Relaxed crystal structures

Hf2N (P42/mnm), relaxed in PBEsol:
{"group": "P4_2/mnm", "cell": {"a": 5.294, "c": 3.228}, "sites": [["Hf", "4f", 0.2953, 0.2953, 0], ["N", "2a", 0, 0, 0]]}

Tc2N (P63/mmc), relaxed in r2SCAN:
{"group": "P6_3/mmc", "cell": {"a": 2.82, "c": 9.696}, "sites": [["Tc", "4f", "1/3", "2/3", 0.6075], ["N", "2c", "1/3", "2/3", 0.25]]}

Re2N (P63/mmc), relaxed in LDA:
{"group": "P6_3/mmc", "cell": {"a": 2.812, "c": 9.739}, "sites": [["Re", "4f", "1/3", "2/3", 0.6062], ["N", "2c", "1/3", "2/3", 0.25]]}
